Relaxed structures from a DFT study of an O vacancy near the interface of amorphous SiO2 on amorphous InGaZnO4

They can include metastable forms and reference structures, such as a clean host or a free molecule. Learned potentials proposed many of the starting structures, and made any amorphous part.

A periodic cell (Ga20In20O149Si35Zn20), relaxed in r2SCAN:
244
Lattice="11 0 0 0 11 0 0 0 26.3236" pbc="T T T"
O 4.737 10.333 0.04
Si 9.305 10.104 0.101
O 7.614 10.017 0.159
O 9.772 0.576 0.41
O 6.721 1.937 0.42
Zn 0.471 5.814 0.55
O 1.533 7.521 0.502
Zn 8.841 2.162 0.621
O 4.617 3.785 0.585
Ga 6.263 0.2 0.708
O 2.131 2.544 0.71
O 2.088 10.47 0.8
In 5.391 5.84 0.951
O 9.579 6.051 1.004
O 6.672 7.482 1.144
O 9.982 9.066 1.173
In 8.653 7.571 1.95
Ga 0.877 8.762 1.898
Zn 2.991 3.924 1.965
O 9.048 3.32 2.136
In 1.88 1.051 2.178
O 1.081 4.799 2.175
O 6.019 10.844 2.466
Zn 4.573 9.441 2.644
O 4.269 5.469 2.689
Ga 10.686 3.694 2.836
O 2.643 8.506 2.821
O 5.974 2.943 3.138
O 10.909 7.542 3.108
O 0.685 10.3 3.143
O 0.455 2.1 3.311
O 3.483 10.976 3.328
O 3.133 2.569 3.409
Zn 7.838 2.623 3.438
Zn 3.625 7.057 3.732
O 8.138 8.599 3.68
Ga 5.55 4.602 3.788
Zn 7.425 10.367 3.774
O 7.009 5.734 3.891
Zn 0.804 5.982 3.861
In 5.015 1.289 3.975
O 8.538 0.933 4.123
Ga 2.215 9.891 4.138
O 5.082 8.307 4.199
O 10.352 4.639 4.46
In 10.603 0.672 4.596
Zn 6.808 7.506 4.818
In 9.94 8.259 4.832
O 2.381 6.218 4.962
Ga 2.486 2.24 5.119
O 6.215 10.988 5.229
O 1.677 0.591 5.397
In 8.402 5.043 5.367
O 7.308 3.25 5.526
O 4.766 4.66 5.461
O 2.561 9.081 5.714
O 10.163 10.019 5.803
O 4.173 1.914 5.887
O 8.592 7.039 5.927
Zn 5.04 9.461 5.851
In 7.925 1.271 6.239
O 10.099 1.943 6.239
O 1.822 3.612 6.192
Ga 3.111 4.974 6.243
O 0.191 7.16 6.197
Zn 10.848 3.744 6.251
Ga 1.935 7.566 6.534
Ga 5.665 3.576 6.719
O 6.165 8.046 6.804
O 9.463 4.841 7.301
In 1.985 10.562 7.265
O 3.145 6.424 7.421
O 6.155 1.889 7.477
Ga 9.962 6.72 7.538
O 4.227 10.232 7.468
Ga 4.506 1.064 7.62
O 6.571 4.985 7.651
Zn 9.87 10.005 7.715
Zn 5.285 6.576 7.821
O 7.875 10.69 7.778
O 4.008 3.955 7.919
Ga 7.419 8.827 7.905
Zn 10.449 1.767 8.242
O 2.773 1.311 8.342
O 9.157 8.244 8.342
O 1.716 8.654 8.259
O 8.563 2.257 8.37
O 0.297 0.038 8.462
Ga 7.973 4.05 8.541
Ga 2.469 3.11 8.575
O 0.63 3.308 8.772
O 0.331 6.251 8.855
Ga 7.032 1.209 9.116
In 2.3 6.934 9.447
O 4.438 7.59 9.356
In 4.744 9.641 9.535
O 5.144 0.708 9.572
O 6.753 8.875 9.645
Ga 10.793 4.701 9.662
O 6.681 3.162 9.794
O 8.948 4.859 9.929
Zn 1.006 9.598 9.945
Zn 4.991 4.117 9.983
O 3.236 3.137 10.374
O 7.76 0.536 10.715
O 2.969 10.078 10.742
O 3.475 5.722 10.832
In 8.391 9.445 10.782
O 10.361 10.114 10.845
In 3.232 1.125 10.868
O 6.242 5.698 10.871
Ga 4.917 6.898 11.034
O 1.46 7.994 11.192
O 9.816 2.373 11.352
O 0.507 4.918 11.375
Ga 8.003 5.656 11.353
In 7.757 2.522 11.481
Ga 10.595 0.752 11.661
Zn 2.382 4.335 11.655
O 8.966 7.169 11.759
O 1.315 1.372 11.868
O 4.776 8.34 12.167
In 0.098 6.887 12.296
O 5.925 2.513 12.492
Zn 10.345 3.797 12.594
O 8.139 4.308 12.638
In 2.737 8.941 12.721
O 7.598 9.4 12.726
O 3.677 1.188 12.996
O 9.963 0.042 13.363
Zn 7.946 0.167 13.514
Ga 5.799 9.176 13.52
O 5.968 0.069 13.568
Si 5.171 1.498 13.555
O 2.476 4.193 13.603
O 2.099 6.905 13.613
Zn 8.552 7.941 13.594
O 10.43 5.473 13.742
O 10.456 8.382 13.707
O 1.394 10.227 13.85
In 1.782 1.538 13.924
O 10.902 2.636 14.126
Si 10.832 9.886 14.15
O 8.248 1.971 14.224
In 6.79 3.626 14.272
Si 2.54 5.581 14.334
O 4.098 9.246 14.513
O 6.774 7.992 14.642
O 5.295 2.323 14.917
Si 9.589 2.445 15.038
O 6.222 5.417 14.961
Si 9.817 5.391 15.214
O 8.65 6.516 15.42
O 9.082 3.954 15.511
Si 6.991 6.669 15.557
O 3.24 5.706 15.743
O 10.341 10.002 15.703
O 2.174 1.844 15.867
Si 4.133 9.646 16.096
O 0.089 5.547 16.195
O 9.882 1.516 16.317
O 5.422 10.601 16.298
O 2.804 10.393 16.624
O 7.944 10.798 16.573
Si 9.547 10.975 16.716
O 4.391 8.353 17.019
Si 2.506 0.927 17.125
O 4.438 3.77 17.104
O 6.629 6.94 17.105
Si 3.518 5.068 17.234
Si 6.535 0.202 17.282
O 6.35 1.807 17.447
Si 0.532 5.423 17.741
O 2.029 4.794 17.82
Si 5.297 7.376 17.921
O 3.804 1.412 17.985
Si 4.975 2.514 17.968
O 1.296 0.946 18.197
O 4.329 6.102 18.169
O 10.014 10.676 18.224
O 0.528 6.943 18.297
O 10.483 4.497 18.538
O 6.45 10.55 18.761
Si 10.983 0.674 19.068
O 10.09 2.001 19.32
O 5.828 8.053 19.297
O 5.326 3.057 19.455
O 2.561 8.083 19.585
Si 1.112 7.371 19.734
Si 10.304 3.512 19.814
Si 5.872 9.576 19.903
O 4.327 9.893 20.29
O 0.39 0.029 20.479
O 3.116 4.047 20.456
O 0.136 8.406 20.497
O 1.286 6.021 20.59
O 0.645 3.504 20.702
Si 4.689 3.822 20.712
O 9.056 4.028 20.716
O 5.324 5.302 20.906
Si 3.321 8.768 20.852
Si 1.754 4.577 21.119
O 6.703 9.753 21.263
Si 0.627 9.705 21.355
O 4.055 7.591 21.695
O 2.189 9.5 21.741
O 4.898 2.96 22.057
Si 5.038 6.37 22.088
Si 8.775 3.94 22.309
O 6.481 6.967 22.44
O 7.479 3.031 22.578
O 1.906 4.729 22.707
O 10.822 9.828 22.724
O 8.906 8.038 22.838
Si 6.74 10.347 22.791
O 6.047 0.806 22.887
Si 6.056 2.403 23.036
O 10.122 3.397 23.01
O 8.531 5.408 22.995
O 8.323 10.602 23.086
Si 7.864 6.879 23.234
O 4.375 5.548 23.341
Si 9.426 9.475 23.415
O 6.084 9.342 23.844
Si 2.914 5.075 23.911
O 5.711 2.858 24.549
Si 10.55 3.443 24.58
O 2.365 6.376 24.717
O 0.725 2.358 24.799
O 2.957 3.714 24.792
O 7.603 6.927 24.838
O 9.684 9.429 24.996
O 2.977 0.947 25.108
O 2.819 9.114 25.063
O 10.897 4.938 25.153
O 9.12 3.181 25.338
Si 2.228 2.386 25.423
In 8.698 5.271 25.684
Si 2.745 7.608 25.709
In 6.2 8.463 25.66
Si 3.137 10.503 25.886
Si 5.917 3.237 26.111
O 4.296 7.317 26.195
O 6.84 4.583 26.288

A periodic cell (Ga20In20O149Si35Zn20, charge +2), relaxed in r2SCAN:
244
Lattice="11 0 0 0 11 0 0 0 26.3236" pbc="T T T"
Si 9.315 10.105 0.101
O 4.715 10.297 0.124
O 7.62 9.998 0.18
O 6.718 1.922 0.439
O 9.775 0.565 0.473
Zn 0.47 5.806 0.537
O 1.55 7.497 0.518
Zn 8.841 2.156 0.595
O 4.629 3.78 0.595
Ga 6.27 0.182 0.719
O 2.132 2.53 0.72
O 2.055 10.428 0.82
In 5.404 5.826 0.924
O 9.572 6.039 0.998
O 6.659 7.485 1.155
O 10.004 9.053 1.16
Zn 3.018 3.903 1.948
In 8.65 7.58 1.904
Ga 0.901 8.775 1.866
O 9.082 3.294 2.132
In 1.881 1.041 2.175
O 1.102 4.791 2.179
O 6.035 10.851 2.491
Zn 4.579 9.448 2.615
O 4.305 5.47 2.689
Ga 10.709 3.689 2.83
O 2.673 8.503 2.824
O 10.945 7.55 3.104
O 5.998 2.933 3.172
O 0.693 10.291 3.168
O 3.487 10.973 3.334
O 0.498 2.11 3.354
O 3.173 2.554 3.4
Zn 7.856 2.605 3.4
Zn 3.66 7.053 3.716
O 8.153 8.593 3.659
Ga 5.569 4.598 3.792
Zn 0.841 5.984 3.829
Zn 7.441 10.365 3.784
O 7.025 5.733 3.903
In 5.021 1.279 3.983
O 8.542 0.943 4.141
Ga 2.234 9.875 4.136
O 5.103 8.323 4.206
O 10.335 4.666 4.431
In 10.613 0.664 4.594
Zn 6.823 7.511 4.794
In 9.957 8.261 4.798
O 2.403 6.24 4.962
Ga 2.477 2.226 5.09
O 6.237 10.991 5.253
O 1.675 0.579 5.425
In 8.405 5.043 5.369
O 4.79 4.678 5.46
O 7.313 3.265 5.567
O 2.602 9.094 5.725
O 10.081 10.025 5.784
O 4.152 1.862 5.898
O 8.618 7.039 5.918
Zn 5.058 9.461 5.86
O 1.779 3.642 6.045
In 7.934 1.29 6.244
O 10.117 1.95 6.226
Zn 10.847 3.751 6.179
Ga 3.107 4.948 6.235
O 0.213 7.215 6.193
Ga 1.973 7.558 6.496
Ga 5.658 3.599 6.746
O 6.185 8.042 6.82
O 9.503 4.846 7.298
In 2.037 10.571 7.275
O 3.151 6.431 7.42
O 6.158 1.919 7.516
Ga 9.983 6.734 7.508
O 4.255 10.225 7.502
Ga 4.536 1.059 7.634
O 6.581 4.983 7.687
Zn 9.895 10.024 7.701
O 3.922 3.953 7.765
Zn 5.29 6.545 7.819
O 7.881 10.698 7.791
Ga 7.446 8.829 7.901
Zn 10.511 1.809 8.209
O 8.604 2.255 8.337
O 9.185 8.258 8.321
O 1.744 8.676 8.265
O 0.328 0.059 8.431
O 2.827 1.315 8.447
Ga 7.986 4.035 8.548
Ga 2.566 3.136 8.662
O 0.723 3.326 8.808
O 0.356 6.269 8.829
Ga 7.084 1.199 9.126
In 2.309 6.966 9.435
O 4.491 7.551 9.365
O 5.2 0.672 9.604
Ga 10.804 4.722 9.624
O 6.798 8.846 9.649
In 4.795 9.608 9.567
O 6.812 3.106 9.855
O 8.956 4.907 9.901
Zn 1.008 9.589 9.924
O 3.36 3.162 10.451
O 7.821 0.498 10.71
Zn 5.231 3.798 10.698
O 3 10.046 10.727
In 3.232 1.091 10.83
In 8.411 9.409 10.816
O 10.363 10.102 10.797
O 3.339 5.847 10.934
O 6.184 5.591 11.091
Ga 4.885 6.845 11.055
O 1.433 8.022 11.186
O 9.899 2.372 11.292
O 0.499 4.937 11.344
Ga 8.013 5.623 11.366
Ga 10.616 0.728 11.63
In 7.866 2.421 11.56
Zn 2.363 4.357 11.66
O 1.341 1.331 11.828
O 8.938 7.164 11.754
O 4.796 8.347 12.127
In 0.102 6.891 12.293
O 5.871 2.588 12.352
Zn 10.391 3.801 12.568
O 8.192 4.267 12.623
In 2.745 8.911 12.712
O 7.61 9.384 12.747
O 3.681 1.234 12.95
O 9.973 0.031 13.322
O 5.978 0.117 13.451
Si 5.181 1.545 13.47
Ga 5.791 9.198 13.503
Zn 7.958 0.107 13.605
O 2.461 4.211 13.593
O 2.089 6.921 13.611
Zn 8.547 7.919 13.629
O 10.439 5.479 13.725
O 10.45 8.379 13.68
O 1.399 10.21 13.809
In 1.79 1.508 13.901
O 8.268 1.967 14.115
O 10.918 2.63 14.082
Si 10.837 9.878 14.126
In 6.854 3.676 14.291
Si 2.529 5.594 14.335
O 4.091 9.277 14.462
O 6.748 8.053 14.674
O 5.366 2.366 14.823
O 6.193 5.477 14.835
Si 9.596 2.437 14.978
Si 9.801 5.395 15.19
O 9.045 3.947 15.431
O 8.616 6.515 15.351
Si 6.949 6.691 15.53
O 3.223 5.709 15.74
O 10.328 10.009 15.667
O 2.196 1.826 15.826
Si 4.131 9.648 16.066
O 0.044 5.53 16.195
O 5.413 10.619 16.236
O 9.861 1.519 16.259
O 7.925 10.817 16.502
O 2.799 10.379 16.599
Si 9.53 10.98 16.686
O 4.418 8.341 16.956
Si 2.496 0.914 17.104
O 4.427 3.768 17.087
O 6.602 6.87 17.086
Si 6.517 0.205 17.247
Si 3.493 5.057 17.233
O 6.325 1.809 17.413
Si 0.507 5.408 17.744
O 2 4.766 17.794
Si 5.281 7.361 17.902
O 3.786 1.407 17.968
Si 4.957 2.513 17.966
O 1.26 0.942 18.14
O 4.29 6.107 18.159
O 9.979 10.687 18.192
O 0.524 6.929 18.289
O 10.456 4.487 18.536
O 6.441 10.536 18.715
Si 10.964 0.671 19.045
O 10.073 1.996 19.308
O 5.824 8.05 19.262
O 5.314 3.051 19.448
O 2.555 8.064 19.577
Si 1.106 7.356 19.732
Si 10.29 3.503 19.818
Si 5.862 9.573 19.875
O 4.314 9.887 20.251
O 0.392 0.013 20.438
O 3.11 4.039 20.45
O 0.129 8.393 20.489
O 1.275 6.005 20.587
O 0.638 3.488 20.693
Si 4.683 3.821 20.709
O 9.05 4.026 20.728
Si 3.316 8.764 20.837
O 5.316 5.304 20.895
Si 1.745 4.561 21.116
O 6.681 9.75 21.244
Si 0.622 9.699 21.335
O 4.065 7.6 21.688
O 2.185 9.497 21.726
O 4.901 2.969 22.059
Si 5.034 6.369 22.081
Si 8.778 3.931 22.32
O 6.482 6.954 22.447
O 7.482 3.024 22.596
O 1.9 4.706 22.708
O 10.812 9.838 22.7
Si 6.722 10.343 22.774
O 6.032 0.802 22.875
O 8.908 8.031 22.855
Si 6.054 2.397 23.032
O 10.132 3.388 23.011
O 8.535 5.394 23.037
O 8.305 10.592 23.072
Si 7.863 6.873 23.239
O 4.368 5.545 23.336
Si 9.423 9.482 23.401
O 6.064 9.352 23.847
Si 2.915 5.051 23.903
O 5.711 2.839 24.557
Si 10.559 3.422 24.577
O 2.364 6.34 24.735
O 0.727 2.333 24.813
O 2.963 3.69 24.795
O 7.597 6.925 24.85
O 9.69 9.463 24.986
O 2.98 0.918 25.149
O 2.823 9.09 25.08
O 10.902 4.915 25.165
O 9.121 3.167 25.328
Si 2.231 2.367 25.426
In 6.205 8.451 25.642
In 8.707 5.259 25.654
Si 2.753 7.578 25.709
Si 3.126 10.47 25.912
Si 5.925 3.222 26.11
O 4.308 7.298 26.193
O 6.857 4.563 26.301

A periodic cell (Ga20In20O149Si35Zn20, charge +1, net moment 1 μB), relaxed in r2SCAN:
244
Lattice="11 0 0 0 11 0 0 0 26.3236" pbc="T T T"
Si 9.299 10.103 0.122
O 4.729 10.288 0.114
O 7.607 9.998 0.19
O 6.75 1.926 0.403
O 9.764 0.559 0.5
O 1.551 7.497 0.491
O 4.674 3.749 0.628
Zn 0.471 5.808 0.58
Ga 6.274 0.199 0.709
Zn 8.838 2.155 0.674
O 2.167 2.527 0.76
O 2.051 10.441 0.791
In 5.419 5.807 0.885
O 9.562 6.011 1.022
O 6.677 7.458 1.134
O 9.997 9.035 1.154
In 8.654 7.564 1.931
Ga 0.896 8.768 1.857
Zn 3.017 3.926 1.966
In 1.857 1.033 2.179
O 9.063 3.277 2.216
O 1.089 4.783 2.2
O 6.04 10.876 2.474
Zn 4.579 9.461 2.569
O 4.308 5.474 2.652
O 2.659 8.508 2.785
Ga 10.705 3.679 2.873
O 10.938 7.533 3.087
O 0.694 10.302 3.131
O 6.024 2.939 3.162
O 3.482 10.986 3.275
O 0.505 2.109 3.39
O 3.174 2.594 3.414
Zn 7.867 2.571 3.513
Zn 3.658 7.064 3.669
O 8.18 8.615 3.675
Ga 5.574 4.608 3.755
Zn 7.394 10.356 3.805
In 5.005 1.297 3.939
O 7.038 5.734 3.883
Zn 0.814 5.977 3.867
O 5.111 8.324 4.126
Ga 2.236 9.881 4.102
O 8.57 0.872 4.208
O 10.369 4.62 4.498
In 10.642 0.649 4.638
Zn 6.816 7.515 4.769
In 9.985 8.25 4.807
O 2.425 6.221 4.916
Ga 2.496 2.272 5.097
O 6.159 10.999 5.221
O 1.75 0.606 5.371
O 4.794 4.694 5.435
In 8.416 5.055 5.354
O 7.334 3.244 5.56
O 2.656 9.074 5.665
Zn 5.004 9.447 5.812
O 10.575 9.908 5.819
O 4.209 1.988 5.868
O 8.62 7.06 5.911
O 0.234 7.072 6.145
O 1.839 3.625 6.216
Ga 3.133 4.991 6.202
In 7.928 1.266 6.292
O 10.127 1.896 6.3
Zn 10.847 3.704 6.287
Ga 1.961 7.575 6.467
Ga 5.649 3.562 6.677
O 6.167 8.025 6.733
In 1.942 10.547 7.206
O 9.453 4.844 7.293
O 3.184 6.444 7.373
O 6.124 1.869 7.488
Ga 10.02 6.698 7.514
O 4.226 10.229 7.46
O 8.061 10.537 7.511
Ga 4.458 1.06 7.553
O 6.549 4.984 7.631
Zn 9.952 9.925 7.661
Zn 5.288 6.59 7.766
Ga 7.48 8.775 7.79
O 4.004 3.959 7.898
O 2.728 1.316 8.24
O 1.699 8.642 8.172
Zn 10.383 1.724 8.325
O 9.196 8.178 8.336
O 8.492 2.272 8.373
O 0.303 0.018 8.491
Ga 2.423 3.106 8.488
Ga 7.973 4.096 8.505
O 0.585 3.297 8.743
O 0.393 6.21 8.822
Ga 6.838 1.44 9.204
O 4.481 7.611 9.321
In 2.348 6.963 9.373
O 6.778 8.971 9.517
In 4.75 9.671 9.514
O 5.047 0.77 9.58
Ga 10.801 4.7 9.656
O 6.637 3.268 9.833
Zn 4.896 4.165 9.895
O 8.958 4.838 9.916
Zn 1.011 9.636 9.91
O 3.146 3.146 10.302
O 7.667 0.631 10.647
O 3.559 5.684 10.712
In 8.357 9.617 10.671
O 2.958 10.106 10.688
In 3.193 1.148 10.844
O 6.325 5.769 10.932
O 10.354 10.119 10.861
Ga 4.961 6.913 11.005
O 1.496 8.023 11.063
O 9.854 2.308 11.277
O 0.454 4.954 11.398
Ga 8.073 5.662 11.363
In 7.828 2.581 11.491
Zn 2.415 4.395 11.617
Ga 10.65 0.721 11.735
O 9.075 7.116 11.792
O 1.336 1.4 11.899
O 4.778 8.396 12.069
In 0.149 6.97 12.224
O 6.018 2.598 12.503
Zn 10.399 3.736 12.527
O 7.602 9.434 12.613
O 8.361 4.338 12.665
In 2.733 8.906 12.696
O 3.731 1.294 12.928
O 9.957 0.023 13.387
O 2.062 6.816 13.381
Ga 5.801 9.221 13.431
O 6.005 0.115 13.494
Si 5.222 1.551 13.51
O 2.261 4.095 13.508
Zn 8.567 8.008 13.511
Zn 7.968 0.156 13.57
O 10.468 8.363 13.712
O 1.406 10.166 13.78
In 1.906 1.863 13.891
O 10.876 2.631 14.059
O 8.256 1.997 14.231
O 0.078 5.459 14.177
Si 10.867 9.869 14.158
In 6.825 3.645 14.295
Si 1.86 5.48 14.27
O 4.109 9.321 14.402
O 6.79 8.056 14.557
O 6.205 5.467 14.784
O 5.303 2.347 14.889
Si 9.611 2.451 15.03
O 8.653 6.481 15.15
Si 9.892 5.434 15.341
Si 6.985 6.695 15.416
O 9.162 3.982 15.486
O 2.662 5.565 15.668
O 10.341 9.999 15.701
O 2.094 1.909 15.877
Si 4.13 9.717 15.993
O 5.416 10.671 16.208
O 9.916 1.524 16.3
O 2.795 10.446 16.522
O 7.93 10.879 16.528
O 10.778 5.789 16.584
Si 9.542 10.987 16.704
O 4.399 8.403 16.867
O 4.236 3.786 17
O 6.608 6.918 16.969
Si 2.463 0.948 17.095
Si 3.271 5.073 17.115
Si 6.5 0.266 17.232
O 6.277 1.869 17.399
Si 5.247 7.372 17.762
Si 4.882 2.586 17.887
O 4.202 6.145 17.904
O 3.759 1.432 17.957
O 1.896 4.822 17.959
Si 0.415 5.483 18.011
O 1.259 0.902 18.17
O 9.972 10.664 18.216
O 0.456 6.976 18.603
O 10.396 4.49 18.745
O 6.413 10.565 18.691
Si 10.968 0.626 19.075
O 5.765 8.044 19.153
O 5.274 3.184 19.344
O 10.074 1.944 19.372
O 2.571 8.024 19.779
Si 5.851 9.551 19.814
Si 10.26 3.428 19.947
Si 1.129 7.331 20.005
O 4.328 9.896 20.26
O 3.07 3.938 20.493
O 0.412 10.962 20.462
Si 4.665 3.857 20.665
O 0.609 3.412 20.82
O 8.999 3.913 20.844
O 1.301 5.945 20.795
O 0.19 8.357 20.808
O 5.189 5.382 20.856
Si 3.362 8.814 20.959
Si 1.743 4.461 21.218
O 6.694 9.678 21.186
Si 0.684 9.751 21.479
O 4.141 7.694 21.841
O 2.261 9.61 21.84
O 5.001 2.996 21.985
Si 5.051 6.387 22.116
Si 8.789 3.89 22.441
O 6.55 6.873 22.426
Si 6.729 10.306 22.707
O 6.027 0.767 22.778
O 7.506 3 22.787
O 1.949 4.555 22.803
O 8.959 8.04 22.849
O 10.851 9.957 22.822
Si 6.045 2.353 23.029
O 8.307 10.585 23.006
O 10.157 3.357 23.099
O 8.598 5.387 23.108
Si 7.917 6.878 23.25
O 4.404 5.527 23.358
Si 9.431 9.507 23.41
O 6.097 9.326 23.807
Si 2.955 5.041 23.95
O 5.602 2.717 24.55
Si 10.611 3.427 24.654
O 2.38 6.372 24.687
O 0.784 2.341 24.857
O 3.016 3.729 24.906
O 7.638 6.967 24.852
O 9.637 9.47 24.999
O 2.837 9.101 25.065
O 3.027 0.936 25.158
O 10.951 4.934 25.193
O 9.191 3.177 25.431
Si 2.284 2.378 25.472
In 6.219 8.46 25.636
In 8.721 5.268 25.655
Si 2.759 7.588 25.691
Si 3.138 10.477 25.906
Si 5.916 3.196 26.066
O 6.822 4.565 26.13
O 4.314 7.296 26.174

A periodic cell (Ga20In20O149Si35Zn20, charge +1, net moment 1 μB), relaxed in r2SCAN:
244
Lattice="11 0 0 0 11 0 0 0 26.3236" pbc="T T T"
Si 9.306 10.102 0.104
O 4.726 10.304 0.091
O 7.612 9.998 0.178
O 6.713 1.921 0.441
O 9.764 0.567 0.454
O 1.537 7.504 0.521
Zn 8.832 2.156 0.619
O 4.625 3.78 0.599
Zn 0.459 5.807 0.556
Ga 6.264 0.182 0.726
O 2.139 2.534 0.727
O 2.069 10.444 0.823
In 5.394 5.825 0.932
O 9.558 6.044 0.996
O 6.648 7.484 1.155
O 9.991 9.057 1.171
In 8.636 7.579 1.912
Ga 0.892 8.764 1.889
Zn 3.001 3.907 1.969
O 9.049 3.3 2.148
In 1.881 1.042 2.185
O 1.081 4.787 2.187
O 6.025 10.836 2.492
O 4.287 5.465 2.688
Zn 4.579 9.436 2.652
Ga 10.685 3.684 2.838
O 2.667 8.501 2.831
O 10.929 7.537 3.103
O 5.974 2.92 3.16
O 0.688 10.283 3.168
O 0.459 2.091 3.323
O 3.485 10.968 3.34
O 3.146 2.547 3.412
Zn 7.836 2.607 3.435
Zn 3.646 7.047 3.732
O 8.137 8.589 3.66
Ga 5.552 4.586 3.792
Zn 7.429 10.359 3.798
O 7.007 5.722 3.901
Zn 0.814 5.973 3.86
In 5.013 1.272 4.001
O 8.529 0.934 4.15
Ga 2.225 9.88 4.148
O 5.095 8.306 4.226
O 10.317 4.653 4.439
In 10.603 0.665 4.601
Zn 6.816 7.5 4.819
In 9.941 8.255 4.8
O 2.389 6.235 4.962
Ga 2.48 2.224 5.119
O 6.219 10.974 5.258
O 1.669 0.575 5.422
In 8.381 5.03 5.378
O 7.294 3.245 5.546
O 4.766 4.656 5.451
O 2.6 9.091 5.727
O 10.088 10.017 5.779
O 4.152 1.854 5.912
O 8.599 7.029 5.903
Zn 5.043 9.445 5.892
O 1.762 3.647 6.041
O 10.107 1.943 6.236
Zn 10.832 3.746 6.206
Ga 3.092 4.955 6.243
O 0.199 7.191 6.171
In 7.928 1.286 6.261
Ga 1.95 7.567 6.512
Ga 5.622 3.584 6.753
O 6.183 8.034 6.838
O 9.475 4.839 7.288
In 2.031 10.567 7.29
O 3.149 6.443 7.415
O 6.145 1.911 7.52
Ga 9.974 6.721 7.504
O 4.244 10.207 7.529
Ga 4.529 1.038 7.671
O 6.563 4.971 7.672
Zn 9.89 10.014 7.699
O 3.9 3.953 7.76
O 7.88 10.696 7.786
Zn 5.278 6.548 7.858
Ga 7.436 8.832 7.924
Zn 10.493 1.802 8.237
O 1.698 8.666 8.244
O 8.587 2.257 8.342
O 9.182 8.25 8.303
O 0.313 0.055 8.427
O 2.806 1.315 8.428
Ga 7.959 4.035 8.564
Ga 2.552 3.131 8.672
O 0.704 3.325 8.815
O 0.347 6.243 8.795
Ga 7.066 1.203 9.14
In 2.284 6.971 9.432
O 4.479 7.554 9.39
O 5.184 0.671 9.61
Ga 10.787 4.726 9.642
In 4.794 9.601 9.641
O 6.814 8.863 9.671
O 6.79 3.108 9.861
O 8.936 4.92 9.898
Zn 0.992 9.601 9.948
O 3.361 3.143 10.439
O 7.792 0.5 10.714
Zn 5.216 3.819 10.723
O 2.95 10.066 10.716
In 8.433 9.425 10.848
O 10.375 10.171 10.834
In 3.2 1.095 10.878
O 3.316 5.804 10.875
O 6.171 5.611 11.074
Ga 4.833 6.831 11.102
O 1.404 8.015 11.158
O 9.875 2.383 11.324
O 0.465 4.944 11.359
Ga 8.001 5.657 11.366
In 7.844 2.417 11.572
Zn 2.323 4.337 11.627
Ga 10.651 0.771 11.722
O 8.938 7.188 11.751
O 1.343 1.469 11.886
O 4.784 8.415 12.073
O 5.857 2.591 12.359
In 0.154 6.886 12.382
Zn 10.323 3.843 12.584
O 8.141 4.283 12.616
In 2.713 8.884 12.741
O 7.607 9.403 12.765
O 3.676 1.236 12.982
O 9.968 0.055 13.371
O 5.979 0.126 13.47
Si 5.18 1.548 13.483
O 2.119 6.869 13.538
Ga 5.78 9.208 13.492
Zn 7.963 0.109 13.645
O 2.439 4.131 13.557
Zn 8.539 7.915 13.628
O 10.325 5.504 13.734
O 10.423 8.398 13.708
O 1.403 10.182 13.77
In 1.877 1.923 13.917
O 8.238 1.983 14.138
O 10.865 2.693 14.111
Si 2.95 5.588 14.101
Si 10.864 9.894 14.141
In 6.828 3.7 14.296
O 4.099 9.264 14.47
O 6.718 8.026 14.635
O 5.344 2.38 14.832
Si 9.554 2.467 15.008
O 6.184 5.455 14.968
Si 9.753 5.415 15.221
O 8.592 6.553 15.409
O 8.984 3.968 15.464
Si 6.933 6.718 15.566
O 3.238 5.666 15.678
O 10.369 10.037 15.694
O 2.168 1.919 15.888
Si 4.112 9.671 16.06
O 10.979 5.543 16.229
O 5.415 10.618 16.237
O 9.832 1.544 16.285
O 7.93 10.806 16.503
O 2.788 10.438 16.559
Si 9.538 10.993 16.692
O 4.351 8.391 17.002
Si 2.489 0.953 17.111
O 4.436 3.763 17.093
O 6.584 6.986 17.109
Si 6.52 0.197 17.247
Si 3.491 5.059 17.165
O 6.329 1.8 17.425
Si 0.519 5.418 17.735
O 2.006 4.77 17.767
Si 5.23 7.392 17.912
O 3.79 1.409 17.986
Si 4.962 2.515 17.969
O 4.276 6.107 18.121
O 1.265 0.941 18.167
O 9.967 10.707 18.208
O 0.556 6.937 18.297
O 10.48 4.51 18.571
O 6.44 10.519 18.713
Si 10.96 0.68 19.057
O 10.078 2.011 19.327
O 5.757 8.053 19.299
O 5.328 3.053 19.455
O 2.576 8.086 19.599
Si 1.133 7.36 19.735
Si 10.295 3.518 19.834
Si 5.849 9.58 19.886
O 4.316 9.925 20.299
O 0.372 0.015 20.455
O 3.102 4.001 20.456
O 0.147 8.387 20.499
O 1.314 6.011 20.594
O 0.63 3.497 20.731
Si 4.679 3.819 20.706
O 9.049 4.035 20.744
O 5.278 5.316 20.894
Si 3.321 8.788 20.864
Si 1.754 4.56 21.122
O 6.693 9.755 21.244
Si 0.619 9.7 21.344
O 4.061 7.623 21.725
O 2.18 9.517 21.745
O 4.912 2.977 22.063
Si 5.025 6.378 22.087
Si 8.779 3.93 22.334
O 6.486 6.943 22.433
O 7.488 3.018 22.61
O 1.913 4.713 22.714
O 10.807 9.829 22.71
Si 6.722 10.34 22.776
O 6.033 0.801 22.884
O 8.903 8.025 22.859
Si 6.055 2.396 23.039
O 10.13 3.388 23.029
O 8.53 5.39 23.059
O 8.303 10.589 23.084
Si 7.854 6.872 23.245
O 4.374 5.556 23.352
Si 9.419 9.475 23.409
O 6.064 9.338 23.838
Si 2.919 5.061 23.914
O 5.708 2.839 24.561
Si 10.558 3.425 24.595
O 2.359 6.35 24.739
O 0.73 2.34 24.825
O 2.964 3.7 24.804
O 7.579 6.93 24.852
O 9.684 9.447 24.994
O 2.982 0.928 25.143
O 2.815 9.097 25.083
O 10.9 4.92 25.174
O 9.123 3.169 25.35
Si 2.236 2.375 25.435
In 6.187 8.459 25.648
In 8.697 5.262 25.654
Si 2.742 7.587 25.717
Si 3.13 10.481 25.909
Si 5.92 3.222 26.116
O 4.296 7.304 26.203
O 6.85 4.565 26.3
